Relaxed crystal structures

MgGe(SO4)3 (R3c), relaxed in r2SCAN:
{"group": "R3c", "cell": {"a": 8.144, "c": 22.666}, "sites": [["Mg", "6a", 0, 0, 0.0016], ["Ge", "6a", 0, 0, 0.2025], ["S", "18b", 0.0627, 0.3689, 0.2724], ["O", "18b", 0.053, 0.2133, 0.5591], ["O", "18b", 0.09, 0.2068, 0.2544], ["O", "18b", 0.101, 0.4626, 0.6242], ["O", "18b", 0.1989, 0.4432, 0.3247]]}

La2MgSnO6 (P21/c), relaxed in PBE0:
{"group": "P2_1/n", "cell": {"a": 5.62, "b": 5.74, "c": 8.02, "beta": 90.16}, "sites": [["La", "4e", 0.988, 0.0447, 0.2503], ["Mg", "2b", 0.5, 0, 0], ["Sn", "2c", 0.5, 0, 0.5], ["O", "4e", 0.0935, 0.4707, 0.2477], ["O", "4e", 0.7087, 0.2955, 0.0493], ["O", "4e", 0.7035, 0.2908, 0.4492]]}

La2MgSnO6 (R-3), relaxed in r2SCAN:
{"group": "R-3", "cell": {"a": 5.708, "c": 13.71}, "sites": [["La", "6c", 0, 0, 0.2501], ["Mg", "3a", 0, 0, 0], ["Sn", "3b", 0, 0, 0.5], ["O", "18f", 0.0027, 0.4189, 0.2504]]}
